Relaxed structures from a DFT study of an O vacancy in a stack of monoclinic HfO2(010) between W(110) electrodes with 5.6 more O per nm²

They can include metastable forms and reference structures, such as a clean host or a free molecule. Learned potentials proposed many of the starting structures, and made any amorphous part.

A periodic cell (Hf56O123W75), relaxed in HSE06:
254
Lattice="10.59 0 0 -1.6816 10.0883 0 -0.566 0.2273 30.3975" pbc="T T T"
W 2.468 0.898 0.046
W 7.968 2.107 -0.003
W 5.622 6.849 0.05
W 10.434 0.097 0.147
W 2.63 3.512 0.068
W 0.196 5.517 0.103
W 3.013 8.823 0.083
W 6.331 0.468 2.151
W 9.046 1.144 2.207
W 3.904 2.479 2.235
W 6.59 3.154 2.165
W 9.29 3.82 2.206
W 1.397 4.489 2.24
W 4.118 5.17 2.217
W 6.83 5.851 2.16
W -1.067 6.528 2.208
W 4.38 7.871 2.158
W 7.09 8.54 2.193
W -0.79 9.202 2.237
W 1.933 9.872 2.197
W 1.163 1.818 2.269
W 1.628 7.178 2.253
W 2.37 0.791 4.447
W 5.095 1.481 4.404
W 7.793 2.138 4.429
W -0.09 2.815 4.44
W 5.357 4.161 4.425
W 8.06 4.827 4.443
W 2.893 6.171 4.415
W 5.598 6.837 4.423
W 8.306 7.517 4.438
W 0.438 8.193 4.444
W 3.153 8.872 4.432
W 5.858 9.536 4.418
W 10.257 0.122 4.467
W 2.633 3.485 4.461
W 0.162 5.497 4.468
W 3.861 2.486 6.637
W 4.355 7.857 6.633
W 1.965 9.896 6.628
W 6.327 0.454 6.691
W 9.017 1.118 6.672
W 1.139 1.812 6.679
W 6.561 3.151 6.671
W 9.271 3.815 6.685
W 1.386 4.484 6.658
W 4.098 5.15 6.669
W 6.824 5.838 6.653
W -1.068 6.506 6.7
W 1.633 7.178 6.666
W 7.066 8.511 6.674
W -0.819 9.182 6.707
W 10.203 0.068 8.827
W 2.415 0.803 8.792
W -0.053 2.748 8.813
W 2.736 6.096 8.833
W 5.496 6.875 8.76
W 0.604 8.249 8.787
W 5.831 9.589 8.847
W 5.055 1.546 8.899
W 7.772 2.137 8.885
W 5.252 4.185 8.88
W 8.006 4.786 8.878
W 3.156 8.833 8.903
W 2.584 3.497 8.978
W 0.134 5.435 8.997
W 8.265 7.43 9.002
O -0.54 7.293 10.113
O 4.893 8.31 10.18
O 5.406 5.648 10.532
O 7.769 0.786 10.605
O -0.279 1.359 10.566
O 8.166 3.424 10.578
O 7.891 6.14 10.606
O 1.964 8.577 10.604
O 7.829 8.765 10.606
O 2.39 0.597 10.815
O 5.08 1.02 10.813
O 2.67 6.273 10.877
O 2.514 3.542 11.112
O 0.007 5.104 11.066
Hf 1.377 2.029 11.553
Hf 6.616 2.179 11.606
Hf 3.852 4.913 11.644
Hf 6.278 7.259 11.573
Hf 0.907 6.968 11.683
Hf 9.311 0.112 12.037
Hf 8.712 4.915 12.03
Hf 2.269 10.012 12.111
O 6.903 3.909 12.73
O 6.076 8.967 12.711
O 0.733 8.757 12.858
O 4.809 6.357 12.991
O 0.194 1.256 13.116
O 7.393 6.33 13.143
O 5.48 1.247 13.195
O 2.787 1.309 13.213
O 8.104 1.393 13.171
O -0.63 6.347 13.188
O 1.992 5.999 13.284
O 4.229 3.846 13.415
O 9.704 3.784 13.423
O 3.365 8.832 13.423
O 8.6 8.96 13.499
Hf 5.929 4.953 14.178
Hf -0.253 9.929 14.213
Hf 5.036 9.956 14.183
Hf 0.514 5.038 14.394
Hf 4.158 2.191 14.644
Hf 3.303 7.149 14.595
Hf 8.584 7.259 14.623
Hf 9.46 2.15 14.662
O 0.672 3.193 15.253
O 5.876 3.231 15.318
O 5.009 8.236 15.294
O -0.313 8.265 15.39
O 2.717 0.761 15.701
O 8.007 0.773 15.673
O 4.508 5.803 15.716
O 7.17 5.842 15.672
O 0.061 0.791 15.777
O 5.369 0.777 15.771
O -0.774 5.817 15.789
O 1.86 5.84 15.789
O 3.242 3.218 16.146
O 8.538 3.239 16.102
O 2.384 8.26 16.089
O 7.648 8.274 16.137
Hf 1.518 2.144 16.82
Hf 6.788 2.153 16.792
Hf 5.933 7.212 16.794
Hf 0.664 7.239 16.866
Hf 3.233 4.949 17.246
Hf 2.407 9.991 17.224
Hf 7.679 9.989 17.249
Hf 8.502 4.948 17.268
O 1.493 3.895 17.9
O 6.792 3.891 17.904
O 0.682 8.95 17.941
O 5.94 8.942 17.906
O 0.211 1.278 18.294
O 5.507 1.286 18.28
O -0.649 6.329 18.294
O 4.654 6.323 18.263
O 2.86 1.29 18.351
O 8.148 1.287 18.356
O 2.008 6.336 18.381
O 7.295 6.33 18.361
O 4.137 3.896 18.744
O 9.424 3.888 18.731
O 3.308 8.939 18.729
O 8.586 8.939 18.743
Hf 0.57 4.926 19.404
Hf 5.861 4.935 19.407
Hf -0.267 9.989 19.418
Hf 5.031 9.987 19.404
Hf 4.122 2.159 19.842
Hf 3.282 7.216 19.844
Hf 9.414 2.159 19.856
Hf 8.571 7.213 19.854
O 0.549 3.195 20.5
O 5.847 3.205 20.513
O -0.292 8.254 20.513
O 5.017 8.26 20.514
O 2.691 0.758 20.871
O 7.985 0.762 20.893
O 1.84 5.816 20.861
O 7.133 5.83 20.877
O 0.036 0.773 20.995
O 5.337 0.775 20.974
O -0.802 5.812 20.951
O 4.496 5.826 20.95
O 3.173 3.199 21.298
O 8.472 3.205 21.314
O 2.354 8.256 21.325
O 7.659 8.257 21.361
Hf 1.465 2.133 22.014
Hf 6.76 2.143 22.019
Hf 0.63 7.181 21.995
Hf 5.928 7.211 22.014
Hf 3.199 4.938 22.402
Hf 8.493 4.946 22.431
Hf 2.383 9.98 22.447
Hf 7.653 9.984 22.478
O 1.475 3.874 23.07
O 6.77 3.875 23.107
O 0.639 8.91 23.13
O 5.924 8.925 23.16
O 0.174 1.234 23.549
O 2.827 1.272 23.487
O 5.479 1.259 23.524
O -0.673 6.341 23.469
O 1.997 6.329 23.483
O 4.639 6.343 23.482
O 7.286 6.327 23.549
O 8.109 1.268 23.563
O 4.129 3.891 23.851
O 9.395 3.864 23.864
O 3.287 8.916 23.94
O 8.535 8.914 23.995
Hf 0.541 4.93 24.533
Hf 5.849 4.949 24.558
Hf -0.299 9.901 24.581
Hf 4.981 9.941 24.65
Hf 4.015 2.193 25.013
Hf 3.286 7.165 25.043
Hf 9.309 2.179 25.068
Hf 8.55 7.185 25.118
O 0.416 3.227 25.647
O 5.656 3.315 25.759
O -0.371 8.271 25.845
O 1.874 5.788 25.931
O 4.949 8.256 25.861
O 2.563 0.781 25.962
O 7.15 5.796 26.042
O 7.845 0.791 26.103
O -0.78 5.779 26.07
O 4.517 5.804 26.141
O 5.19 0.906 26.311
O 2.972 3.225 26.357
O 8.221 3.265 26.366
O 2.273 8.315 26.406
O -0.179 0.883 26.501
O 7.498 8.277 26.588
Hf 0.776 7.011 27.151
Hf 5.976 6.967 27.221
Hf 1.255 2.339 27.286
Hf 6.589 2.34 27.253
Hf 2.048 10.004 27.455
Hf 7.389 9.99 27.648
Hf 3.493 4.712 27.712
Hf 8.868 4.761 27.716
O -0.511 3.161 28.296
O 2.404 6.338 28.419
O 2.326 1.043 28.46
O 1.912 3.791 28.495
O -0.263 5.972 28.499
O 7.477 1.007 28.637
O 4.799 3.049 28.572
O 7.658 6.305 28.63
O 1.007 8.576 28.633
O 7.309 3.692 28.713
O 5.043 5.785 28.704
O 5.965 8.343 28.893
O -1.845 9.036 29.017
O 3.394 10.212 29.071
W -0.546 2.988 30.258
W 7.755 7.678 30.264
W -0.163 8.463 30.32
W 5.372 9.818 30.308
W 4.553 1.761 30.352
W 4.793 4.371 30.365
W 7.557 5.033 30.365
W 2.337 6.406 30.394

A periodic cell (Hf56O123W75), relaxed in HSE06:
254
Lattice="10.59 0 0 -1.6816 10.0883 0 -0.566 0.2273 30.3975" pbc="T T T"
W 7.996 2.134 -0.001
W 5.657 6.879 0.048
W 10.467 0.119 0.143
W 2.503 0.921 0.051
W 2.662 3.54 0.07
W 0.236 5.543 0.1
W 3.045 8.854 0.086
W 6.37 0.497 2.149
W 9.082 1.174 2.21
W 3.948 2.511 2.235
W 6.627 3.186 2.171
W 9.328 3.852 2.202
W 1.437 4.521 2.239
W 4.155 5.201 2.213
W 6.867 5.876 2.163
W -1.026 6.556 2.203
W 4.42 7.9 2.162
W 7.129 8.569 2.195
W -0.748 9.233 2.237
W 1.971 9.897 2.201
W 1.202 1.849 2.264
W 1.669 7.21 2.256
W 10.298 0.156 4.45
W 5.131 1.511 4.41
W 7.834 2.172 4.427
W -0.052 2.853 4.435
W 5.405 4.197 4.437
W 8.102 4.865 4.448
W 2.937 6.205 4.423
W 5.636 6.871 4.427
W 8.343 7.549 4.431
W 0.476 8.227 4.449
W 3.199 8.911 4.434
W 5.895 9.568 4.423
W 2.408 0.831 4.451
W 2.68 3.526 4.452
W 0.201 5.538 4.471
W 1.187 1.842 6.639
W 3.904 2.525 6.644
W 2.002 9.928 6.65
W 6.362 0.48 6.696
W 9.073 1.161 6.657
W 6.603 3.187 6.674
W 9.314 3.836 6.696
W 1.44 4.504 6.652
W 4.144 5.192 6.677
W 6.883 5.865 6.686
W -1.029 6.528 6.719
W 1.7 7.251 6.661
W 4.394 7.886 6.661
W 7.118 8.534 6.658
W -0.775 9.213 6.687
W 10.258 0.152 8.74
W 2.41 0.87 8.758
W 0.224 5.567 8.832
W 2.78 6.163 8.83
W 5.563 6.899 8.772
W 0.589 8.288 8.795
W 5.908 9.577 8.805
W 5.107 1.593 8.887
W 7.764 2.125 8.889
W -0.062 2.867 8.89
W 2.585 3.544 8.948
W 5.275 4.2 8.911
W 8.038 4.761 8.97
W 3.159 8.957 9.021
W 8.273 7.514 9.107
O -0.668 4.406 10.247
O -0.399 7.09 10.169
O 4.966 8.31 10.174
O 7.826 0.743 10.598
O -0.269 1.255 10.601
O 7.809 3.365 10.594
O 5.39 5.634 10.563
O 7.907 6.069 10.603
O 1.895 8.614 10.639
O 5.177 0.61 10.667
O 2.474 0.71 10.815
O 2.684 6.346 10.89
O 7.854 8.485 10.952
O 2.296 3.665 11.166
Hf 6.535 2.046 11.547
Hf 1.335 2.015 11.588
Hf 3.796 4.902 11.648
Hf 6.281 7.247 11.598
Hf 0.971 7.103 11.75
Hf 8.544 4.762 12.036
Hf 2.232 10.043 12.14
Hf 7.598 10.138 12.056
O 6.873 3.798 12.808
O 6.01 8.932 12.759
O 0.696 8.781 12.873
O -0.604 6.19 12.964
O 4.764 6.314 13.043
O 0.155 1.198 13.139
O 5.383 1.224 13.147
O 8.047 1.334 13.196
O 7.378 6.237 13.17
O 2.717 1.313 13.251
O -0.819 3.686 13.281
O 1.975 5.999 13.274
O 4.175 3.82 13.421
O 3.304 8.803 13.441
O 8.564 8.928 13.576
Hf 5.881 4.916 14.198
Hf 4.985 9.931 14.195
Hf 0.491 4.996 14.347
Hf -0.309 9.928 14.266
Hf 9.416 2.111 14.643
Hf 3.294 7.116 14.607
Hf 8.541 7.228 14.638
Hf 4.102 2.182 14.664
O 0.615 3.173 15.25
O 4.984 8.215 15.311
O 5.808 3.206 15.35
O -0.32 8.198 15.36
O 2.671 0.739 15.727
O 7.969 0.743 15.69
O -0.817 5.766 15.708
O 4.482 5.775 15.746
O 7.127 5.815 15.69
O 0.02 0.769 15.782
O 5.322 0.756 15.758
O 1.829 5.806 15.768
O 3.185 3.205 16.148
O 8.49 3.227 16.057
O 2.367 8.231 16.106
O 7.635 8.233 16.145
Hf 1.474 2.136 16.833
Hf 6.755 2.128 16.796
Hf 5.904 7.184 16.812
Hf 0.652 7.208 16.857
Hf 2.377 9.966 17.234
Hf 3.203 4.931 17.26
Hf 8.474 4.92 17.257
Hf 7.645 9.965 17.262
O 1.463 3.879 17.908
O 6.78 3.865 17.909
O 0.65 8.925 17.93
O 5.919 8.918 17.916
O 0.18 1.257 18.294
O 5.48 1.263 18.275
O -0.676 6.299 18.255
O 4.63 6.306 18.279
O 2.829 1.272 18.355
O 8.122 1.268 18.359
O 1.985 6.317 18.378
O 7.274 6.304 18.363
O 4.121 3.873 18.737
O 9.404 3.862 18.716
O 3.282 8.922 18.737
O 8.565 8.919 18.743
Hf 0.54 4.915 19.41
Hf 5.844 4.917 19.416
Hf -0.288 9.973 19.422
Hf 5.007 9.973 19.416
Hf 4.1 2.142 19.847
Hf 9.392 2.143 19.861
Hf 3.263 7.2 19.853
Hf 8.548 7.197 19.856
O 0.527 3.184 20.5
O 5.828 3.189 20.515
O -0.305 8.234 20.504
O 4.998 8.247 20.519
O 2.674 0.745 20.871
O 7.968 0.752 20.894
O -0.82 5.799 20.94
O 1.823 5.807 20.858
O 7.116 5.82 20.877
O 0.022 0.759 20.992
O 5.321 0.762 20.972
O 4.482 5.81 20.952
O 3.157 3.191 21.294
O 8.457 3.198 21.312
O 2.341 8.247 21.329
O 7.647 8.248 21.357
Hf 1.452 2.125 22.018
Hf 6.748 2.135 22.026
Hf 0.62 7.176 22
Hf 5.917 7.204 22.021
Hf 3.189 4.928 22.409
Hf 8.484 4.936 22.438
Hf 2.373 9.972 22.456
Hf 7.644 9.974 22.486
O 1.465 3.868 23.069
O 6.762 3.871 23.106
O 0.629 8.907 23.131
O 5.918 8.921 23.161
O 0.167 1.231 23.547
O 2.82 1.271 23.487
O 5.471 1.256 23.521
O -0.679 6.333 23.462
O 1.992 6.324 23.48
O 4.633 6.338 23.481
O 7.282 6.322 23.547
O 8.103 1.265 23.565
O 4.124 3.888 23.851
O 9.391 3.859 23.866
O 3.286 8.913 23.938
O 8.534 8.91 23.992
Hf 0.538 4.929 24.54
Hf 5.846 4.95 24.565
Hf -0.302 9.906 24.592
Hf 4.978 9.947 24.66
Hf 4.014 2.193 25.019
Hf 3.288 7.166 25.046
Hf 9.311 2.175 25.077
Hf 8.551 7.185 25.122
O 0.421 3.226 25.649
O 5.662 3.313 25.754
O -0.366 8.271 25.842
O 1.875 5.794 25.926
O 4.955 8.258 25.857
O 2.577 0.779 25.96
O 7.152 5.8 26.038
O 7.856 0.79 26.104
O -0.775 5.782 26.068
O 4.524 5.807 26.14
O 5.205 0.906 26.302
O 2.98 3.229 26.364
O 8.23 3.269 26.372
O 2.284 8.323 26.402
O -0.165 0.881 26.495
O 7.512 8.282 26.583
Hf 0.79 7.021 27.153
Hf 5.989 6.978 27.223
Hf 1.258 2.349 27.302
Hf 6.598 2.353 27.263
Hf 2.064 10.013 27.46
Hf 3.512 4.719 27.721
Hf 8.886 4.764 27.725
Hf 7.4 9.99 27.657
O -0.495 3.169 28.299
O 2.428 6.355 28.415
O 2.349 1.063 28.457
O 1.925 3.81 28.498
O -0.237 5.971 28.496
O 7.502 1.03 28.638
O 4.824 3.065 28.566
O 7.685 6.326 28.628
O 1.025 8.589 28.627
O 7.323 3.713 28.713
O 5.064 5.807 28.704
O 5.988 8.375 28.872
O -1.813 9.055 29.015
O 3.416 10.242 29.067
W -0.521 3.009 30.275
W 7.786 7.702 30.265
W -0.129 8.487 30.323
W 5.416 9.844 30.314
W 4.585 1.792 30.353
W 4.824 4.403 30.368
W 7.581 5.058 30.37
W 2.371 6.438 30.392

A periodic cell (Hf56O123W75), relaxed in HSE06:
254
Lattice="10.59 0 0 -1.6816 10.0883 0 -0.566 0.2273 30.3975" pbc="T T T"
W 2.952 6.195 -0.003
W 5.685 6.899 0.015
W 10.471 0.093 0.143
W 2.524 0.921 0.051
W 2.673 3.526 0.08
W 0.272 5.534 0.103
W 3.057 8.853 0.082
W 6.403 0.491 2.148
W 9.109 1.161 2.222
W 3.967 2.505 2.241
W 6.663 3.176 2.174
W 9.363 3.843 2.221
W 4.193 5.196 2.201
W 6.896 5.867 2.178
W -0.997 6.548 2.212
W 4.457 7.891 2.151
W 7.165 8.558 2.19
W 2 9.886 2.208
W 1.224 1.837 2.274
W 1.46 4.512 2.253
W 1.703 7.196 2.259
W -0.714 9.234 2.26
W 5.171 1.495 4.398
W 7.874 2.163 4.441
W 2.713 3.51 4.443
W 5.435 4.181 4.422
W 2.974 6.2 4.42
W 5.681 6.869 4.425
W 8.39 7.542 4.45
W 3.229 8.902 4.423
W 5.931 9.557 4.434
W 10.324 0.144 4.468
W 2.435 0.82 4.46
W -0.019 2.845 4.458
W 8.146 4.861 4.45
W 0.25 5.524 4.5
W 0.505 8.212 4.462
W 3.925 2.492 6.625
W 6.653 3.183 6.645
W 4.194 5.168 6.641
W 2.043 9.896 6.641
W 6.388 0.464 6.684
W 9.118 1.156 6.704
W 1.219 1.824 6.654
W 9.361 3.843 6.737
W 1.463 4.503 6.675
W 6.922 5.856 6.657
W 1.767 7.219 6.697
W 4.434 7.868 6.675
W 7.165 8.56 6.683
W -0.737 9.204 6.719
W -0.99 6.519 6.761
W 2.418 0.797 8.81
W 5.15 1.58 8.814
W 5.33 4.203 8.788
W 2.93 6.088 8.847
W 5.606 6.922 8.751
W 0.656 8.262 8.776
W 5.884 9.599 8.801
W 10.349 0.162 8.886
W 7.767 2.143 8.886
W 2.669 3.4 8.893
W -0.004 2.859 8.953
W 8.059 4.807 8.986
W 0.401 5.505 8.957
W 8.244 7.5 9.006
W 3.182 8.943 9.068
O -0.468 7.147 10.093
O 4.96 8.315 10.184
O -0.768 4.474 10.271
O 4.753 5.737 10.325
O 8.2 8.952 10.496
O 5.158 0.612 10.647
O 7.85 0.753 10.573
O -0.246 1.511 10.642
O 7.785 3.375 10.602
O 1.81 5.876 10.676
O 7.704 6.205 10.692
O 1.986 8.477 10.749
O 2.426 0.711 10.85
O 2.962 3.354 10.949
Hf 6.513 2.034 11.521
Hf 1.417 2.216 11.663
Hf 5.963 7.122 11.662
Hf 0.685 7.219 11.797
Hf 8.421 4.784 12.044
Hf 7.65 10.175 12.009
Hf 3.117 4.956 12.077
Hf 2.202 10.072 12.131
O 6.04 8.89 12.639
O 6.692 3.83 12.721
O 0.641 8.882 12.902
O -0.704 6.202 12.979
O 4.622 6.306 12.989
O 0.12 1.264 13.145
O 5.351 1.266 13.132
O 8.007 1.308 13.155
O 7.236 6.247 13.198
O 1.943 6.301 13.249
O 2.706 1.329 13.281
O 3.31 8.861 13.449
O 9.464 3.772 13.457
O 8.545 8.91 13.484
O 4.04 3.891 13.572
Hf 0.538 4.871 14.192
Hf 5.794 4.899 14.219
Hf 4.974 9.949 14.155
Hf -0.379 9.985 14.278
Hf 8.504 7.205 14.641
Hf 9.338 2.117 14.669
Hf 4.04 2.16 14.7
Hf 3.233 7.221 14.682
O 0.523 3.166 15.291
O 5.786 3.193 15.334
O -0.382 8.231 15.347
O 4.98 8.237 15.282
O 7.916 0.744 15.671
O 2.618 0.753 15.745
O -0.882 5.797 15.732
O 1.774 5.792 15.707
O 4.426 5.818 15.746
O 7.067 5.797 15.698
O 5.28 0.739 15.756
O -0.039 0.756 15.794
O 8.439 3.194 16.125
O 2.298 8.246 16.125
O 7.591 8.234 16.13
O 3.145 3.191 16.189
Hf 6.706 2.127 16.815
Hf 0.558 7.17 16.816
Hf 5.869 7.179 16.816
Hf 1.408 2.145 16.852
Hf 8.439 4.927 17.244
Hf 3.144 4.939 17.258
Hf 2.308 9.976 17.258
Hf 7.596 9.957 17.268
O 1.407 3.887 17.912
O 6.711 3.871 17.907
O 0.582 8.914 17.919
O 5.863 8.919 17.907
O 0.125 1.255 18.305
O 5.421 1.265 18.284
O -0.724 6.303 18.275
O 4.58 6.309 18.276
O 2.771 1.269 18.373
O 8.067 1.26 18.363
O 1.93 6.321 18.357
O 7.225 6.312 18.36
O 4.058 3.885 18.75
O 9.348 3.87 18.734
O 3.227 8.925 18.742
O 8.508 8.916 18.751
Hf 0.488 4.918 19.417
Hf 5.795 4.917 19.415
Hf -0.335 9.96 19.422
Hf 4.956 9.972 19.422
Hf 3.212 7.195 19.847
Hf 4.051 2.147 19.854
Hf 9.346 2.146 19.865
Hf 8.502 7.188 19.861
O 0.483 3.182 20.504
O 5.782 3.19 20.52
O -0.353 8.23 20.511
O 4.954 8.242 20.512
O 2.627 0.742 20.877
O 7.921 0.753 20.898
O 1.78 5.808 20.853
O 7.073 5.816 20.879
O -0.025 0.759 21
O 5.277 0.762 20.974
O -0.864 5.798 20.954
O 4.434 5.813 20.954
O 3.114 3.188 21.306
O 8.416 3.195 21.326
O 2.298 8.246 21.329
O 7.606 8.245 21.363
Hf 1.407 2.121 22.022
Hf 6.706 2.137 22.03
Hf 0.578 7.175 22.005
Hf 5.875 7.205 22.019
Hf 3.151 4.927 22.413
Hf 8.444 4.933 22.451
Hf 2.329 9.972 22.455
Hf 7.604 9.971 22.491
O 1.424 3.869 23.071
O 6.721 3.872 23.116
O 0.586 8.906 23.134
O 5.873 8.927 23.148
O 2.779 1.271 23.492
O 5.43 1.262 23.523
O -0.716 6.33 23.473
O 1.955 6.324 23.48
O 4.597 6.336 23.482
O 0.128 1.229 23.558
O 8.065 1.263 23.578
O 7.243 6.324 23.555
O 4.086 3.893 23.862
O 9.352 3.857 23.881
O 3.244 8.92 23.939
O 8.494 8.91 24.005
Hf 0.504 4.925 24.546
Hf 5.815 4.958 24.576
Hf -0.336 9.904 24.599
Hf 4.946 9.948 24.659
Hf 3.982 2.192 25.017
Hf 3.259 7.168 25.038
Hf 9.282 2.165 25.091
Hf 8.521 7.18 25.129
O 0.395 3.219 25.655
O 5.628 3.319 25.766
O 4.941 8.242 25.807
O -0.386 8.267 25.849
O 1.846 5.794 25.927
O 2.553 0.773 25.963
O 7.823 0.783 26.121
O -0.8 5.784 26.08
O 7.133 5.793 26.052
O 4.493 5.81 26.15
O 5.182 0.909 26.302
O 2.953 3.221 26.375
O 8.209 3.269 26.388
O 2.269 8.321 26.412
O -0.199 0.877 26.518
O 7.497 8.272 26.599
Hf 0.775 7.02 27.156
Hf 5.951 7 27.231
Hf 1.224 2.344 27.312
Hf 6.579 2.353 27.259
Hf 2.048 10.016 27.461
Hf 3.503 4.706 27.722
Hf 8.851 4.787 27.732
Hf 7.363 9.968 27.688
O -0.513 3.186 28.311
O 2.43 6.344 28.419
O 2.316 1.048 28.456
O 1.923 3.794 28.516
O -0.241 5.956 28.5
O 4.816 3.058 28.589
O 1.039 8.579 28.645
O 7.49 1.066 28.655
O 7.308 3.716 28.729
O 5.059 5.788 28.716
O 7.65 6.348 28.674
O 5.745 8.455 28.721
O -1.805 9.029 29.047
O 3.408 10.253 29.062
W -0.521 2.997 30.28
W -0.101 8.48 30.345
W 5.424 9.828 30.28
W 4.61 1.771 30.375
W 7.464 2.365 30.387
W 4.843 4.398 30.373
W 7.595 5.05 30.391
W 7.876 7.685 30.382
